Relaxed point defects in Hf3Pt3Sb4 (I-43d)

Each is one defect in a periodic cell, named by the atoms that it adds and removes. Nearby atoms may have rearranged, and its site needn't be the most stable one. Unless it was free, the lattice is the bulk crystal's, which may come from another functional.

One interstitial Hf atom (Hf25Pt24Sb32, charge +5, atomic moments summing to 0.8 μB), loosely relaxed in r2SCAN:
81
Lattice="-9.4022 -9.4022 0 -9.4022 0 -9.4022 0 -9.4022 -9.4022" pbc="T T T"
Hf -17.288 -17.452 -17.194
Hf -12.918 -14.098 -16.41
Pt -10.501 -9.203 -16.436
Sb -15.542 -15.529 -15.494
Pt -14.079 -11.781 -15.264
Sb -8.524 -10.272 -15.018
Hf -9.571 -6.927 -14.994
Sb -10.239 -13.283 -14.878
Pt -7.072 -8.22 -14.183
Pt -11.766 -15.29 -14.063
Hf -16.451 -12.921 -14.067
Hf -11.759 -10.525 -14.068
Sb -14.921 -10.242 -13.273
Sb -5.555 -10.222 -13.25
Sb -13.218 -13.227 -13.2
Hf -14.092 -16.439 -12.882
Pt -9.433 -11.689 -12.927
Sb -7.894 -6.24 -12.557
Sb -10.962 -7.925 -12.522
Pt -15.292 -14.086 -11.766
Hf -10.51 -14.094 -11.728
Pt -12.965 -9.435 -11.689
Hf -8.221 -9.4 -11.74
Pt -3.544 -9.326 -11.735
Hf -10.516 -4.778 -11.715
Sb -7.916 -12.545 -10.938
Sb -10.886 -10.873 -10.856
Sb -7.882 -3.17 -10.86
Pt -9.223 -16.487 -10.458
Hf -14.094 -11.746 -10.504
Hf -4.802 -11.747 -10.488
Pt -9.409 -7.079 -10.542
Sb -5.614 -8.522 -10.25
Sb -13.289 -14.905 -10.22
Sb -15.05 -8.539 -10.245
Sb -13.252 -5.567 -10.212
Hf -6.973 -15.04 -9.507
Pt -11.696 -12.949 -9.421
Pt -7.061 -10.574 -9.38
Hf -11.775 -8.219 -9.374
Hf -2.604 -8.047 -9.407
Hf -7.086 -5.863 -9.375
Pt -16.48 -10.534 -9.279
Pt -11.772 -3.532 -9.29
Sb -10.284 -15.042 -8.524
Sb -8.534 -8.539 -8.509
Sb -10.278 -5.603 -8.521
Hf -9.403 -11.775 -8.189
Pt -14.268 -7.024 -8.215
Pt -4.775 -7.013 -8.185
Hf -9.436 -2.6 -8.013
Sb -12.553 -10.957 -7.9
Sb -6.199 -3.204 -7.884
Sb -6.254 -12.602 -7.845
Sb -3.155 -10.84 -7.83
Pt -10.58 -9.392 -7.053
Hf -5.876 -9.387 -7.057
Pt -8.248 -14.266 -7.042
Hf -15.025 -9.536 -6.951
Pt -8.217 -4.77 -7.014
Hf -3.487 -4.712 -7.03
Sb -12.597 -7.858 -6.237
Sb -3.219 -7.867 -6.177
Sb -6.152 -6.137 -6.114
Hf -9.392 -7.072 -5.837
Pt -4.625 -2.445 -5.837
Sb -8.549 -10.285 -5.59
Sb -10.246 -13.248 -5.547
Hf -11.759 -10.504 -4.775
Pt -7.039 -8.217 -4.767
Hf -7.014 -3.502 -4.693
Pt -2.415 -5.849 -4.585
Sb -3.817 -3.8 -3.76
Pt -9.359 -11.748 -3.52
Hf -4.733 -7.045 -3.465
Sb -7.9 -6.216 -3.176
Sb -10.853 -7.869 -3.124
Hf -8.06 -9.43 -2.584
Pt -5.87 -4.651 -2.382
Sb -1.858 -1.845 -1.809
Sb -0.147 -0.141 -0.112

One interstitial Hf atom (Hf25Pt24Sb32, charge -1, atomic moments summing to 0.8 μB), loosely relaxed in r2SCAN:
81
Lattice="-9.4022 -9.4022 0 -9.4022 0 -9.4022 0 -9.4022 -9.4022" pbc="T T T"
Sb -18.131 -18.209 -18.332
Hf -12.835 -14.009 -16.444
Pt -10.512 -9.329 -16.409
Hf -16.892 -17.072 -16.207
Sb -15.222 -15.116 -15.425
Pt -14.017 -11.642 -15.282
Sb -8.45 -10.332 -15.052
Sb -10.256 -13.252 -14.984
Hf -9.768 -6.846 -14.988
Pt -11.764 -15.286 -14.121
Hf -16.409 -12.77 -14.11
Hf -11.715 -10.512 -14.103
Pt -7.005 -8.358 -13.768
Sb -13.221 -13.209 -13.236
Sb -5.521 -10.406 -13.216
Sb -14.992 -10.237 -13.244
Hf -14.155 -16.509 -12.874
Pt -9.443 -11.743 -12.943
Sb -7.965 -6.218 -12.62
Sb -10.985 -7.913 -12.508
Pt -15.301 -14.114 -11.808
Hf -10.614 -14.083 -11.782
Pt -12.978 -9.447 -11.72
Hf -8.352 -9.44 -11.683
Pt -3.554 -9.39 -11.745
Hf -10.636 -4.71 -11.735
Sb -7.984 -3.286 -10.974
Sb -7.933 -12.601 -10.896
Sb -10.929 -10.917 -10.877
Pt -9.506 -16.359 -10.639
Hf -14.074 -11.816 -10.572
Hf -4.737 -11.783 -10.569
Pt -9.43 -7.066 -10.55
Sb -13.261 -14.986 -10.27
Sb -5.589 -8.518 -10.254
Sb -15.011 -8.573 -10.235
Sb -13.303 -5.592 -10.175
Hf -7.152 -15.321 -9.466
Pt -16.405 -10.713 -9.54
Pt -11.719 -12.992 -9.41
Pt -7.072 -10.551 -9.429
Hf -11.806 -8.232 -9.367
Hf -2.417 -8.241 -9.441
Hf -7.067 -5.912 -9.434
Pt -11.748 -3.53 -9.449
Sb -10.21 -15.012 -8.462
Sb -8.55 -8.542 -8.532
Sb -10.301 -5.582 -8.548
Hf -9.407 -2.424 -8.25
Hf -9.387 -11.795 -8.238
Pt -14.239 -7.091 -8.185
Pt -4.699 -7.062 -8.202
Sb -6.179 -3.309 -7.971
Sb -6.143 -12.543 -7.924
Sb -12.553 -10.98 -7.901
Sb -3.13 -10.848 -7.941
Hf -15.124 -9.701 -7.194
Pt -10.588 -9.408 -7.071
Hf -5.88 -9.383 -7.054
Hf -3.48 -4.755 -7.055
Pt -8.243 -4.739 -7.101
Pt -8.167 -14.048 -7.026
Sb -12.66 -7.943 -6.206
Sb -3.23 -7.938 -6.179
Sb -6.21 -6.19 -6.177
Hf -9.438 -7.071 -5.886
Pt -4.66 -2.519 -5.888
Sb -10.317 -13.271 -5.582
Sb -8.567 -10.291 -5.582
Hf -11.821 -10.568 -4.73
Pt -7.1 -8.232 -4.733
Hf -7.056 -3.56 -4.73
Pt -2.62 -5.872 -4.572
Sb -3.911 -3.8 -3.719
Pt -9.5 -11.767 -3.568
Hf -4.805 -7.074 -3.427
Sb -10.923 -7.944 -3.257
Sb -7.966 -6.195 -3.245
Hf -8.288 -9.474 -2.44
Pt -5.936 -4.762 -2.32
Sb -1.545 -1.503 -1.532

One interstitial Hf atom (Hf25Pt24Sb32, charge -3, atomic moments summing to 0.7 μB), loosely relaxed in r2SCAN:
81
Lattice="-9.4022 -9.4022 0 -9.4022 0 -9.4022 0 -9.4022 -9.4022" pbc="T T T"
Sb -17.963 -17.88 -17.731
Pt -10.769 -9.676 -16.941
Hf -12.919 -14.093 -16.414
Sb -15.454 -15.617 -15.423
Pt -14.278 -11.861 -15.263
Hf -8.944 -6.326 -15.181
Sb -8.021 -10.743 -15.091
Sb -10.328 -13.19 -14.972
Hf -9.862 -8.86 -14.662
Hf -16.541 -13.095 -14.197
Hf -12.005 -10.633 -14.089
Pt -11.703 -15.278 -14.05
Pt -6.984 -8.307 -13.982
Sb -13.298 -13.284 -13.231
Sb -15.009 -10.269 -13.202
Sb -5.457 -10.335 -13.23
Pt -9.518 -11.59 -13.011
Hf -14.048 -16.463 -12.85
Sb -7.889 -6.244 -12.527
Sb -11.035 -7.815 -12.387
Hf -10.552 -14.043 -11.759
Hf -10.574 -4.669 -11.765
Pt -15.308 -14.118 -11.722
Pt -13.012 -9.393 -11.655
Pt -3.481 -9.42 -11.699
Hf -8.293 -9.347 -11.746
Sb -7.953 -12.564 -11.046
Sb -10.951 -10.866 -10.932
Sb -7.899 -3.194 -10.887
Hf -4.731 -11.771 -10.602
Hf -14.164 -11.749 -10.579
Pt -9.382 -16.485 -10.521
Pt -9.392 -7.004 -10.493
Sb -13.258 -14.96 -10.267
Sb -5.551 -8.526 -10.259
Sb -15.033 -8.497 -10.201
Sb -13.232 -5.601 -10.241
Pt -11.799 -12.891 -9.46
Pt -7.117 -10.534 -9.507
Hf -2.374 -8.153 -9.484
Pt -11.767 -3.56 -9.472
Hf -7.063 -15.264 -9.357
Hf -11.767 -8.209 -9.353
Hf -7.056 -5.853 -9.37
Pt -16.45 -10.562 -9.337
Sb -10.332 -14.935 -8.58
Sb -8.521 -8.517 -8.505
Sb -10.29 -5.533 -8.488
Hf -9.443 -11.64 -8.374
Hf -9.413 -2.384 -8.331
Pt -14.089 -7.014 -8.173
Pt -4.702 -7.036 -8.21
Sb -6.151 -12.565 -8.07
Sb -3.464 -11.019 -7.999
Sb -12.612 -10.858 -7.931
Sb -6.134 -3.267 -7.929
Pt -8.265 -13.809 -7.372
Hf -3.472 -4.766 -7.066
Hf -15.197 -9.376 -7.034
Pt -10.565 -9.373 -7.034
Hf -5.901 -9.434 -7.047
Pt -8.233 -4.712 -7.016
Sb -3.212 -7.995 -6.177
Sb -6.204 -6.242 -6.174
Sb -12.588 -7.894 -6.141
Pt -4.582 -2.422 -5.889
Hf -9.405 -7.033 -5.818
Sb -10.357 -13.153 -5.612
Sb -8.504 -10.293 -5.599
Hf -11.737 -10.562 -4.721
Pt -7.092 -8.235 -4.658
Pt -2.36 -5.912 -4.688
Hf -6.886 -3.677 -4.695
Sb -3.833 -3.894 -3.808
Pt -9.376 -11.771 -3.553
Hf -4.731 -7.073 -3.495
Sb -10.86 -7.927 -3.177
Sb -7.947 -6.194 -3.168
Hf -8.236 -9.435 -2.298
Pt -5.888 -4.768 -2.276
Sb -1.446 -1.51 -1.496

One interstitial Sb atom (Hf24Pt24Sb33, charge +1), loosely relaxed in r2SCAN:
81
Lattice="-9.4022 -9.4022 0 -9.4022 0 -9.4022 0 -9.4022 -9.4022" pbc="T T T"
Sb -17.237 -17.175 -17.197
Hf -12.872 -14.106 -16.438
Pt -10.619 -9.458 -16.352
Sb -15.447 -15.471 -15.475
Pt -14.079 -11.765 -15.283
Hf -9.503 -7.038 -15.107
Sb -8.502 -10.255 -14.985
Sb -10.236 -13.267 -14.899
Pt -11.746 -15.291 -14.086
Hf -16.432 -12.881 -14.105
Hf -11.751 -10.571 -14.101
Pt -7.023 -8.203 -14.048
Sb -5.539 -10.251 -13.273
Sb -14.907 -10.236 -13.28
Sb -13.227 -13.24 -13.233
Hf -14.098 -16.445 -12.883
Pt -9.415 -11.706 -12.927
Sb -10.926 -7.911 -12.571
Sb -7.923 -6.186 -12.591
Pt -15.287 -14.087 -11.777
Hf -8.231 -9.404 -11.776
Hf -10.55 -4.78 -11.759
Hf -10.563 -14.092 -11.745
Pt -12.941 -9.409 -11.72
Pt -3.545 -9.363 -11.737
Sb -7.91 -12.572 -10.924
Sb -10.894 -10.887 -10.886
Sb -7.92 -3.223 -10.896
Pt -9.455 -16.354 -10.601
Hf -14.093 -11.737 -10.567
Pt -9.399 -7.075 -10.559
Hf -4.773 -11.755 -10.541
Sb -5.609 -8.514 -10.278
Sb -13.248 -5.542 -10.278
Sb -13.275 -14.908 -10.245
Sb -14.979 -8.491 -10.242
Hf -6.994 -15.129 -9.489
Pt -16.342 -10.608 -9.476
Hf -2.567 -8.092 -9.458
Pt -11.721 -12.934 -9.419
Pt -7.061 -10.56 -9.414
Hf -11.75 -8.244 -9.392
Hf -7.073 -5.851 -9.395
Pt -11.722 -3.55 -9.367
Sb -10.24 -14.966 -8.503
Sb -8.528 -8.537 -8.526
Sb -10.269 -5.614 -8.523
Hf -9.384 -11.773 -8.228
Pt -14.002 -7.019 -8.207
Pt -4.761 -7.017 -8.216
Hf -9.454 -2.579 -8.078
Sb -6.175 -12.59 -7.919
Sb -12.588 -10.933 -7.905
Sb -3.229 -10.9 -7.927
Sb -6.217 -3.2 -7.902
Pt -10.558 -9.428 -7.075
Hf -5.863 -9.377 -7.074
Pt -8.199 -14.036 -7.019
Hf -15.111 -9.434 -7.046
Pt -8.214 -4.774 -7.025
Hf -3.496 -4.717 -7.045
Sb -12.567 -7.923 -6.178
Sb -3.208 -7.892 -6.219
Sb -6.144 -6.147 -6.146
Pt -4.67 -2.427 -5.873
Hf -9.378 -7.068 -5.85
Sb -8.515 -10.29 -5.609
Sb -10.264 -13.261 -5.54
Hf -11.762 -10.556 -4.782
Pt -7.028 -8.218 -4.78
Pt -2.431 -5.874 -4.657
Hf -7.034 -3.491 -4.718
Sb -3.817 -3.808 -3.816
Pt -9.363 -11.737 -3.543
Hf -4.712 -7.04 -3.484
Sb -10.876 -7.932 -3.22
Sb -7.9 -6.223 -3.2
Hf -8.085 -9.452 -2.569
Pt -5.877 -4.654 -2.437
Sb -1.738 -1.741 -1.74
Sb -0.082 -0.095 -0.076

One interstitial Sb atom (Hf24Pt24Sb33, charge +3), loosely relaxed in r2SCAN:
81
Lattice="-9.4022 -9.4022 0 -9.4022 0 -9.4022 0 -9.4022 -9.4022" pbc="T T T"
Sb -17.847 -18.028 -17.93
Hf -12.885 -14.149 -16.469
Pt -10.59 -9.33 -16.427
Sb -15.535 -15.646 -15.603
Pt -14.073 -11.748 -15.289
Sb -10.237 -13.252 -15.004
Sb -8.565 -10.24 -14.969
Hf -9.234 -6.995 -15.043
Pt -11.728 -15.323 -14.167
Hf -16.405 -12.964 -14.088
Hf -11.741 -10.629 -14.074
Pt -6.971 -8.264 -14.068
Sb -13.26 -13.303 -13.282
Sb -5.599 -10.359 -13.266
Sb -14.966 -10.314 -13.226
Hf -14.077 -16.512 -12.907
Pt -9.43 -11.775 -12.949
Sb -10.883 -7.933 -12.599
Sb -7.838 -6.233 -12.539
Hf -10.693 -14.085 -11.971
Pt -3.531 -9.518 -11.912
Pt -12.903 -9.471 -11.773
Hf -8.249 -9.368 -11.778
Hf -10.572 -4.744 -11.783
Pt -15.231 -14.13 -11.719
Sb -7.69 -12.422 -11.118
Sb -10.896 -10.952 -10.872
Sb -7.9 -3.261 -10.891
Hf -14.077 -11.821 -10.557
Pt -9.397 -7.079 -10.561
Pt -9.346 -16.545 -10.528
Hf -4.618 -11.796 -10.549
Sb -5.579 -8.601 -10.311
Sb -13.167 -5.606 -10.277
Sb -13.203 -15.051 -10.231
Sb -14.889 -8.61 -10.236
Hf -2.588 -8.461 -9.584
Pt -16.404 -10.63 -9.453
Hf -6.794 -15.43 -9.396
Sb -9.364 -14.071 -9.419
Pt -11.804 -12.982 -9.356
Pt -7.068 -10.598 -9.372
Hf -11.702 -8.286 -9.383
Hf -7.04 -5.895 -9.39
Pt -11.711 -3.565 -9.41
Sb -8.525 -8.534 -8.523
Sb -10.25 -5.599 -8.53
Pt -13.994 -7.099 -8.212
Pt -4.813 -7.137 -8.209
Hf -9.385 -2.373 -8.219
Hf -9.303 -11.564 -8.042
Sb -6.114 -12.631 -7.931
Sb -12.572 -10.93 -7.887
Sb -3.146 -10.925 -7.915
Sb -1.414 -6.682 -7.884
Sb -6.193 -3.233 -7.922
Pt -8.217 -4.725 -7.073
Pt -8.121 -14.087 -6.959
Hf -15.257 -9.417 -7.042
Pt -10.567 -9.382 -7.011
Hf -5.947 -9.445 -7.032
Hf -3.637 -4.706 -7.047
Sb -6.225 -6.228 -6.161
Sb -3.398 -8.064 -6.056
Sb -12.625 -7.986 -6.14
Pt -4.705 -2.402 -5.884
Hf -9.397 -7.074 -5.847
Sb -10.258 -13.311 -5.605
Sb -8.548 -10.267 -5.483
Hf -7.023 -3.597 -4.754
Hf -11.741 -10.669 -4.73
Pt -7.043 -8.256 -4.655
Pt -2.387 -5.932 -4.721
Sb -3.851 -3.905 -3.853
Pt -9.378 -11.857 -3.539
Hf -4.715 -7.104 -3.456
Sb -10.872 -7.917 -3.163
Sb -7.92 -6.23 -3.178
Hf -8.253 -9.459 -2.326
Pt -5.855 -4.777 -2.317
Sb -1.474 -1.569 -1.535

One interstitial Sb atom (Hf24Pt24Sb33, charge -1), loosely relaxed in r2SCAN:
81
Lattice="-9.4022 -9.4022 0 -9.4022 0 -9.4022 0 -9.4022 -9.4022" pbc="T T T"
Sb -17.353 -17.253 -17.239
Hf -12.879 -14.103 -16.399
Pt -10.598 -9.41 -16.218
Sb -15.466 -15.494 -15.46
Pt -14.066 -11.742 -15.261
Hf -9.428 -7.003 -15.053
Sb -10.248 -13.252 -14.877
Sb -8.462 -10.244 -14.935
Hf -16.393 -12.898 -14.092
Hf -11.751 -10.571 -14.065
Pt -11.732 -15.295 -14.043
Pt -6.963 -8.2 -13.97
Sb -13.23 -13.236 -13.21
Sb -5.52 -10.296 -13.233
Sb -14.925 -10.245 -13.235
Pt -9.413 -11.707 -12.894
Hf -14.076 -16.442 -12.837
Sb -10.919 -7.918 -12.553
Sb -7.923 -6.187 -12.543
Hf -10.572 -4.769 -11.781
Pt -15.291 -14.086 -11.743
Hf -10.573 -14.089 -11.716
Pt -12.949 -9.397 -11.691
Hf -8.228 -9.4 -11.747
Pt -3.536 -9.361 -11.689
Sb -7.915 -12.58 -10.885
Sb -10.899 -10.882 -10.862
Sb -7.945 -3.231 -10.869
Pt -9.46 -16.296 -10.565
Hf -14.12 -11.73 -10.559
Hf -4.758 -11.761 -10.55
Pt -9.409 -7.084 -10.527
Sb -5.601 -8.509 -10.252
Sb -13.236 -5.538 -10.262
Sb -13.283 -14.903 -10.214
Sb -14.997 -8.467 -10.21
Pt -16.34 -10.594 -9.463
Hf -6.99 -15.133 -9.396
Pt -11.742 -12.922 -9.399
Pt -7.046 -10.558 -9.403
Sb -0.098 -9.474 -9.415
Hf -11.759 -8.238 -9.366
Hf -2.555 -8.066 -9.431
Hf -7.087 -5.836 -9.373
Pt -11.742 -3.531 -9.33
Sb -10.26 -14.951 -8.46
Sb -8.531 -8.544 -8.496
Sb -10.287 -5.607 -8.507
Hf -9.391 -11.773 -8.224
Pt -13.996 -6.999 -8.17
Pt -4.804 -6.994 -8.194
Hf -9.489 -2.559 -8.067
Sb -6.152 -12.582 -7.9
Sb -12.629 -10.917 -7.897
Sb -3.194 -10.855 -7.902
Sb -6.264 -3.201 -7.897
Pt -10.573 -9.447 -7.055
Pt -8.194 -14.002 -6.987
Hf -15.138 -9.373 -7.013
Hf -5.861 -9.38 -7.04
Pt -8.241 -4.786 -6.998
Hf -3.511 -4.722 -7.04
Sb -3.237 -7.886 -6.201
Sb -12.565 -7.932 -6.136
Sb -6.173 -6.155 -6.107
Pt -4.713 -2.445 -5.888
Hf -9.394 -7.083 -5.819
Sb -8.511 -10.297 -5.612
Sb -10.313 -13.279 -5.545
Hf -11.821 -10.616 -4.786
Pt -7.048 -8.231 -4.731
Hf -7.056 -3.511 -4.699
Pt -2.451 -5.897 -4.633
Sb -3.865 -3.835 -3.825
Pt -9.307 -11.802 -3.59
Hf -4.735 -7.051 -3.449
Sb -10.863 -7.975 -3.189
Sb -7.906 -6.223 -3.166
Hf -8.199 -9.505 -2.55
Pt -5.893 -4.671 -2.39
Sb -1.707 -1.777 -1.801

One interstitial Sb atom (Hf24Pt24Sb33, charge +2, atomic moments summing to 0.7 μB), loosely relaxed in r2SCAN:
81
Lattice="-9.4022 -9.4022 0 -9.4022 0 -9.4022 0 -9.4022 -9.4022" pbc="T T T"
Sb -17.897 -18.004 -17.925
Hf -12.9 -14.158 -16.471
Pt -10.595 -9.378 -16.427
Sb -15.548 -15.648 -15.612
Pt -14.083 -11.763 -15.286
Hf -9.233 -7.039 -15.065
Sb -10.251 -13.25 -15.006
Sb -8.55 -10.254 -14.962
Pt -11.737 -15.323 -14.173
Hf -16.411 -12.969 -14.09
Hf -11.743 -10.64 -14.095
Pt -6.955 -8.268 -14.065
Sb -13.263 -13.304 -13.277
Sb -5.582 -10.351 -13.245
Sb -14.961 -10.313 -13.228
Hf -14.071 -16.512 -12.898
Pt -9.42 -11.788 -12.948
Sb -10.87 -7.947 -12.596
Sb -7.841 -6.236 -12.547
Hf -10.689 -14.088 -11.969
Pt -3.517 -9.511 -11.876
Pt -12.9 -9.467 -11.773
Hf -8.238 -9.367 -11.767
Hf -10.564 -4.743 -11.78
Pt -15.233 -14.137 -11.718
Sb -7.676 -12.419 -11.122
Sb -10.881 -10.94 -10.883
Sb -7.891 -3.26 -10.887
Pt -9.347 -16.574 -10.57
Hf -14.078 -11.816 -10.559
Pt -9.391 -7.076 -10.558
Hf -4.614 -11.793 -10.544
Sb -5.558 -8.607 -10.299
Sb -13.17 -5.615 -10.276
Sb -13.202 -15.058 -10.233
Sb -14.896 -8.625 -10.237
Hf -2.489 -8.428 -9.552
Hf -6.806 -15.449 -9.428
Sb -9.336 -14.079 -9.433
Pt -11.817 -12.968 -9.411
Pt -16.432 -10.621 -9.434
Pt -7.068 -10.597 -9.368
Hf -11.705 -8.291 -9.388
Hf -7.041 -5.892 -9.391
Pt -11.714 -3.57 -9.41
Sb -8.523 -8.533 -8.521
Sb -10.252 -5.601 -8.526
Pt -14.001 -7.114 -8.214
Pt -4.811 -7.14 -8.21
Hf -9.393 -2.359 -8.215
Hf -9.317 -11.57 -8.058
Sb -6.125 -12.639 -7.931
Sb -12.566 -10.942 -7.893
Sb -3.17 -10.931 -7.917
Sb -6.192 -3.223 -7.911
Sb -1.488 -6.536 -7.804
Pt -8.223 -4.717 -7.073
Hf -3.665 -4.73 -7.053
Hf -15.27 -9.424 -7.045
Pt -10.568 -9.381 -7.015
Hf -5.938 -9.448 -7.036
Pt -8.134 -14.079 -6.944
Sb -6.228 -6.223 -6.169
Sb -3.393 -8.071 -6.054
Sb -12.628 -7.991 -6.142
Pt -4.706 -2.36 -5.879
Hf -9.399 -7.076 -5.848
Sb -10.269 -13.304 -5.592
Sb -8.543 -10.273 -5.489
Hf -7.023 -3.59 -4.764
Hf -11.744 -10.664 -4.725
Pt -7.036 -8.255 -4.664
Pt -2.371 -5.938 -4.682
Sb -3.848 -3.901 -3.865
Pt -9.368 -11.852 -3.531
Hf -4.701 -7.101 -3.458
Sb -10.877 -7.924 -3.189
Sb -7.912 -6.221 -3.195
Hf -8.237 -9.458 -2.33
Pt -5.846 -4.775 -2.324
Sb -1.469 -1.57 -1.527

One interstitial Sb atom (Hf24Pt24Sb33, charge +4, atomic moments summing to 0.7 μB), relaxed in r2SCAN:
81
Lattice="-9.4022 -9.4022 0 -9.4022 0 -9.4022 0 -9.4022 -9.4022" pbc="T T T"
Sb -17.869 -18.022 -17.947
Hf -12.897 -14.152 -16.474
Pt -10.588 -9.311 -16.422
Sb -15.554 -15.654 -15.613
Pt -14.091 -11.752 -15.29
Sb -10.231 -13.253 -15.009
Sb -8.562 -10.241 -14.969
Hf -9.245 -7.032 -15.006
Pt -11.729 -15.322 -14.177
Hf -16.417 -12.976 -14.095
Hf -11.741 -10.641 -14.07
Pt -6.968 -8.269 -14.063
Sb -13.261 -13.305 -13.294
Sb -5.596 -10.358 -13.252
Sb -14.974 -10.319 -13.222
Hf -14.075 -16.509 -12.912
Pt -9.422 -11.778 -12.95
Sb -10.888 -7.931 -12.585
Sb -7.833 -6.231 -12.539
Hf -10.697 -14.086 -11.994
Pt -3.531 -9.51 -11.887
Pt -12.906 -9.476 -11.774
Hf -8.249 -9.367 -11.765
Hf -10.572 -4.744 -11.777
Pt -15.232 -14.122 -11.733
Sb -7.672 -12.413 -11.125
Sb -10.89 -10.949 -10.878
Sb -7.899 -3.268 -10.89
Hf -14.081 -11.816 -10.551
Pt -9.386 -7.075 -10.56
Pt -9.4 -16.532 -10.527
Hf -4.61 -11.8 -10.543
Sb -5.552 -8.596 -10.292
Sb -13.167 -5.604 -10.271
Sb -13.203 -15.033 -10.248
Sb -14.894 -8.617 -10.234
Hf -2.533 -8.48 -9.583
Pt -16.421 -10.63 -9.451
Hf -6.797 -15.445 -9.4
Sb -9.359 -14.071 -9.438
Pt -11.787 -12.976 -9.359
Pt -7.049 -10.598 -9.366
Hf -11.702 -8.279 -9.387
Hf -7.025 -5.901 -9.385
Pt -11.708 -3.559 -9.408
Sb -8.518 -8.535 -8.528
Sb -10.245 -5.597 -8.531
Pt -14 -7.106 -8.213
Pt -4.738 -7.133 -8.206
Hf -9.382 -2.372 -8.203
Hf -9.32 -11.553 -8.053
Sb -6.135 -12.648 -7.923
Sb -12.576 -10.925 -7.895
Sb -3.144 -10.924 -7.904
Sb -6.193 -3.229 -7.922
Sb -1.453 -6.609 -7.849
Pt -8.209 -4.73 -7.072
Pt -8.157 -14.126 -6.991
Hf -5.933 -9.452 -7.032
Hf -15.26 -9.427 -7.046
Pt -10.566 -9.381 -7.018
Hf -3.643 -4.672 -7.033
Sb -6.209 -6.232 -6.172
Sb -12.626 -7.988 -6.145
Sb -3.391 -8.078 -6.035
Hf -9.396 -7.073 -5.856
Pt -4.708 -2.388 -5.88
Sb -10.256 -13.306 -5.598
Sb -8.547 -10.264 -5.49
Hf -7.019 -3.598 -4.756
Hf -11.749 -10.661 -4.729
Pt -7.041 -8.253 -4.656
Pt -2.383 -5.933 -4.728
Sb -3.851 -3.907 -3.853
Pt -9.374 -11.851 -3.539
Hf -4.723 -7.104 -3.45
Sb -10.877 -7.925 -3.182
Sb -7.922 -6.239 -3.167
Hf -8.262 -9.466 -2.335
Pt -5.853 -4.785 -2.323
Sb -1.479 -1.576 -1.546

Hf in place of one Pt atom (Hf25Pt23Sb32, charge +2, atomic moments summing to 1.5 μB), loosely relaxed in r2SCAN:
80
Lattice="-9.4022 -9.4022 0 -9.4022 0 -9.4022 0 -9.4022 -9.4022" pbc="T T T"
Sb -17.955 -17.934 -17.927
Hf -12.899 -14.138 -16.446
Pt -10.582 -9.388 -16.434
Sb -15.517 -15.637 -15.556
Pt -14.069 -11.759 -15.266
Hf -9.394 -7.059 -15.231
Sb -10.269 -13.257 -14.96
Sb -8.548 -10.265 -14.941
Pt -11.728 -15.325 -14.119
Hf -16.425 -12.925 -14.08
Hf -11.747 -10.566 -14.097
Pt -7.062 -8.23 -14.068
Sb -13.227 -13.292 -13.262
Sb -14.93 -10.251 -13.275
Sb -5.53 -10.24 -13.247
Hf -14.089 -16.457 -12.926
Pt -9.402 -11.78 -12.939
Sb -10.888 -7.863 -12.621
Sb -7.957 -6.2 -12.601
Pt -15.271 -14.197 -11.8
Pt -12.927 -9.366 -11.783
Hf -10.6 -14.088 -11.743
Hf -8.226 -9.397 -11.716
Hf -10.567 -4.706 -11.729
Pt -3.557 -9.305 -11.595
Sb -7.808 -12.567 -10.984
Sb -10.872 -10.877 -10.92
Sb -7.905 -3.273 -10.877
Hf -14.286 -11.75 -10.757
Pt -9.375 -16.426 -10.559
Hf -4.667 -11.711 -10.545
Pt -9.375 -7.098 -10.529
Sb -15.007 -8.514 -10.294
Sb -13.199 -14.859 -10.229
Sb -5.645 -8.453 -10.205
Sb -13.227 -5.566 -10.248
Pt -16.551 -10.572 -9.457
Hf -11.773 -8.2 -9.497
Hf -7.018 -15.271 -9.418
Pt -6.97 -10.571 -9.376
Hf -2.345 -8.16 -9.355
Hf -7.071 -5.859 -9.436
Pt -11.739 -3.532 -9.392
Pt -11.627 -12.856 -9.284
Sb -10.23 -14.978 -8.518
Sb -10.248 -5.585 -8.522
Hf -9.088 -12.066 -8.421
Sb -13.143 -10.816 -8.428
Sb -8.826 -8.758 -8.448
Pt -14.096 -7.098 -8.215
Pt -4.677 -6.997 -8.215
Hf -9.414 -2.341 -8.166
Sb -6.11 -12.662 -7.894
Sb -3.207 -10.88 -7.898
Sb -6.249 -3.21 -7.916
Hf -5.84 -9.401 -7.056
Hf -3.532 -4.66 -7.074
Pt -8.162 -14.176 -6.992
Hf -10.941 -10.365 -7.007
Hf -15.39 -9.341 -7.04
Pt -8.234 -4.724 -7.021
Sb -12.441 -7.999 -6.253
Sb -3.195 -7.86 -6.182
Sb -6.19 -6.199 -6.197
Pt -4.618 -2.267 -5.959
Hf -9.35 -7.049 -5.874
Sb -10.203 -13.118 -5.599
Sb -8.532 -10.237 -5.496
Pt -7.021 -8.22 -4.675
Pt -2.313 -5.788 -4.745
Hf -7.019 -3.506 -4.744
Hf -11.824 -10.633 -4.26
Sb -3.863 -3.812 -3.891
Pt -9.382 -11.775 -3.459
Hf -4.673 -7.032 -3.534
Sb -10.883 -7.899 -3.163
Sb -7.918 -6.169 -3.218
Pt -5.837 -4.713 -2.373
Hf -8.246 -9.384 -2.339
Sb -1.454 -1.468 -1.393
